Relaxed structures: Fm-3m MgS(100) on P42/nmc HfO2(001)

5 cells of MgS(100) on 5 of HfO2(001), with [03-1] along [120]; the film is strained by −2.7% and −2.7% in the plane and +1.9% along its normal. The learned potential PET-MAD placed the film on the substrate, for up to three pairs of terminations. DFT then relaxed up to 6 Å on each side of the interface, with the rest of the substrate held and the rest of the film rigid, and the same atoms of each slab alone.

The interface (35 Hf, 35 Mg, 70 O and 35 S atoms), relaxed in r2SCAN+rVV10:
175
Lattice="3.5642 7.1284 0 -7.1284 3.5642 0 0 0 50.4" pbc="T T F"
O -5.373 3.572 7.377
O -1.809 3.572 7.377
O 1.755 3.572 7.377
O -1.809 7.136 7.377
O 1.755 7.136 7.377
Hf -1.805 1.789 8.321
Hf -5.369 5.354 8.321
Hf -1.805 5.354 8.321
Hf 1.76 5.354 8.321
Hf -1.805 8.918 8.321
O -0.022 1.791 9.254
O -3.586 5.355 9.254
O -0.022 5.355 9.254
O -3.586 8.92 9.254
O -0.022 8.92 9.254
O -5.367 3.571 9.986
O -1.803 3.571 9.986
O 1.761 3.571 9.986
O -1.803 7.135 9.986
O 1.761 7.135 9.986
Hf -3.588 3.565 10.959
Hf -0.024 3.565 10.959
Hf -3.588 7.129 10.959
Hf -0.024 7.129 10.959
Hf 3.541 7.129 10.959
O -0.004 1.783 11.958
O -3.569 5.347 11.958
O -0.004 5.347 11.958
O -3.569 8.911 11.958
O -0.004 8.911 11.958
O -5.345 3.564 12.555
O -1.78 3.564 12.555
O -5.345 7.129 12.555
O -1.78 7.129 12.555
O 1.784 7.129 12.555
Hf -1.782 1.782 13.569
Hf -5.346 5.346 13.569
Hf -1.782 5.346 13.569
Hf 1.782 5.346 13.569
Hf -1.782 8.911 13.569
O -3.564 1.782 14.607
O 0 1.782 14.607
O -3.564 5.346 14.607
O 0 5.346 14.607
O -3.564 8.911 14.607
O -5.346 3.564 15.107
O -1.782 3.564 15.107
O 1.782 3.564 15.107
O -1.782 7.128 15.107
O 1.782 7.128 15.107
Hf 0 0 16.145
Hf -3.564 3.564 16.145
Hf 0 3.564 16.145
Hf -3.564 7.128 16.145
Hf 0 7.128 16.145
O -3.564 1.782 17.183
O 0 1.782 17.183
O -3.564 5.346 17.183
O 0 5.346 17.183
O -3.564 8.911 17.183
O -5.346 3.564 17.683
O -1.782 3.564 17.683
O 1.782 3.564 17.683
O -1.782 7.128 17.683
O 1.782 7.128 17.683
Hf -1.782 1.782 18.721
Hf -5.346 5.346 18.721
Hf -1.782 5.346 18.721
Hf 1.782 5.346 18.721
Hf -1.782 8.911 18.721
O 0.008 5.014 19.622
O -0.009 1.74 19.736
O -3.537 5.242 19.744
O -3.557 8.894 19.749
O -0.029 8.906 19.793
O 1.658 7.092 20.243
O -1.764 3.415 20.334
O -5.248 7.011 20.339
O -1.755 7.045 20.328
O -5.367 3.591 20.392
Hf 3.441 7.17 21.221
Hf 0.068 3.507 21.288
Hf -3.519 3.641 21.273
Hf -3.53 7.169 21.434
Hf -0.07 7.397 21.445
O 0.046 5.396 22.097
O -3.517 9.04 22.301
O 0.157 1.686 22.353
O -3.929 2.047 22.413
O -3.509 5.308 22.423
O 1.767 7.306 22.826
O -1.663 3.468 22.935
O -5.195 7.123 22.971
O -1.723 7.225 22.972
Hf -1.533 5.354 23.711
Hf 1.844 5.434 23.699
Hf -1.38 1.829 24.016
O -5.156 3.698 24.431
Hf -1.579 8.86 24.365
Hf -4.918 5.642 24.471
O 0.143 5.458 24.661
O 0.395 8.519 24.894
O -3.798 8.768 24.934
O 0.22 2.488 24.973
O -2.911 5.703 25.044
S -1.81 8.328 26.93
S -4.785 6.169 27.045
Mg 0.638 7.952 26.999
Mg -4.341 8.73 26.987
S -0.456 0.478 27.097
Mg -0.101 3.013 27.052
Mg -2.236 5.772 27.064
S -2.579 3.335 27.161
Mg -5.082 3.674 27.325
S 0.284 5.479 27.37
Mg -0.488 0.481 29.745
S -4.308 8.664 29.748
S -0.066 2.953 29.817
Mg -2.541 3.332 29.753
S -5.083 3.685 29.795
Mg 0.282 5.472 29.811
S -2.262 5.847 29.76
S 0.606 7.988 29.812
Mg -4.731 6.203 29.865
Mg -1.851 8.303 29.887
S -0.438 0.481 32.438
Mg -0.081 2.976 32.438
S -2.576 3.332 32.438
Mg -5.071 3.689 32.438
S 0.275 5.471 32.438
Mg -2.22 5.827 32.438
S -4.715 6.184 32.438
Mg 0.631 7.966 32.438
S -1.864 8.322 32.438
Mg -4.358 8.678 32.438
Mg -0.438 0.481 35.077
S -0.081 2.976 35.077
Mg -2.576 3.332 35.077
S -5.071 3.689 35.077
Mg 0.275 5.471 35.077
S -2.22 5.827 35.077
Mg -4.715 6.184 35.077
S 0.631 7.966 35.077
Mg -1.864 8.322 35.077
S -4.358 8.678 35.077
S -0.438 0.481 37.716
Mg -0.081 2.976 37.716
S -2.576 3.332 37.716
Mg -5.071 3.689 37.716
S 0.275 5.471 37.716
Mg -2.22 5.827 37.716
S -4.715 6.184 37.716
Mg 0.631 7.966 37.716
S -1.864 8.322 37.716
Mg -4.358 8.678 37.716
S -0.082 2.973 40.32
S -5.072 3.686 40.32
S -2.22 5.824 40.32
S 0.631 7.963 40.32
S -4.359 8.675 40.32
Mg -0.439 0.478 40.41
Mg -2.577 3.33 40.41
Mg 0.274 5.468 40.41
Mg -4.716 6.181 40.41
Mg -1.864 8.32 40.41
Mg -0.083 2.972 42.858
Mg -5.072 3.685 42.858
Mg -2.221 5.824 42.858
Mg 0.63 7.962 42.858
Mg -4.36 8.675 42.858
S -0.438 0.476 43.057
S -2.576 3.328 43.057
S 0.275 5.466 43.057
S -4.715 6.179 43.057
S -1.863 8.318 43.057

The strained slab of Fm-3m MgS(100) alone (35 Mg and 35 S atoms), relaxed in r2SCAN+rVV10:
70
Lattice="3.5642 7.1284 0 -7.1284 3.5642 0 0 0 30.24" pbc="T T F"
S -0.417 0.477 7.129
S -2.555 3.328 7.129
S 0.296 5.467 7.129
S -4.694 6.18 7.129
S -1.843 8.318 7.129
Mg -0.061 2.972 7.329
Mg -5.051 3.685 7.329
Mg -2.199 5.823 7.329
Mg 0.652 7.962 7.329
Mg -4.338 8.675 7.329
Mg -0.417 0.477 9.794
Mg -2.555 3.329 9.794
Mg 0.296 5.467 9.794
Mg -4.694 6.18 9.794
Mg -1.842 8.319 9.794
S -0.06 2.973 9.862
S -5.05 3.685 9.862
S -2.199 5.824 9.862
S 0.653 7.962 9.862
S -4.337 8.675 9.862
S -0.416 0.479 12.481
Mg -0.06 2.974 12.481
S -2.555 3.33 12.481
Mg -5.05 3.687 12.481
S 0.297 5.469 12.481
Mg -2.198 5.825 12.481
S -4.693 6.182 12.481
Mg 0.653 7.964 12.481
S -1.842 8.32 12.481
Mg -4.337 8.677 12.481
Mg -0.416 0.479 15.12
S -0.06 2.974 15.12
Mg -2.555 3.33 15.12
S -5.05 3.687 15.12
Mg 0.297 5.469 15.12
S -2.198 5.825 15.12
Mg -4.693 6.182 15.12
S 0.653 7.964 15.12
Mg -1.842 8.32 15.12
S -4.337 8.677 15.12
S -0.416 0.479 17.758
Mg -0.06 2.974 17.758
S -2.555 3.33 17.758
Mg -5.05 3.687 17.758
S 0.297 5.469 17.758
Mg -2.198 5.825 17.758
S -4.693 6.182 17.758
Mg 0.653 7.964 17.758
S -1.842 8.32 17.758
Mg -4.337 8.677 17.758
S -0.06 2.971 20.362
S -5.05 3.684 20.362
S -2.199 5.822 20.362
S 0.653 7.961 20.362
S -4.337 8.674 20.362
Mg -0.417 0.476 20.453
Mg -2.556 3.328 20.453
Mg 0.296 5.466 20.453
Mg -4.694 6.179 20.453
Mg -1.843 8.318 20.453
Mg -0.061 2.97 22.901
Mg -5.051 3.683 22.901
Mg -2.2 5.822 22.901
Mg 0.652 7.96 22.901
Mg -4.338 8.673 22.901
S -0.416 0.474 23.1
S -2.555 3.326 23.1
S 0.297 5.464 23.1
S -4.693 6.177 23.1
S -1.842 8.316 23.1
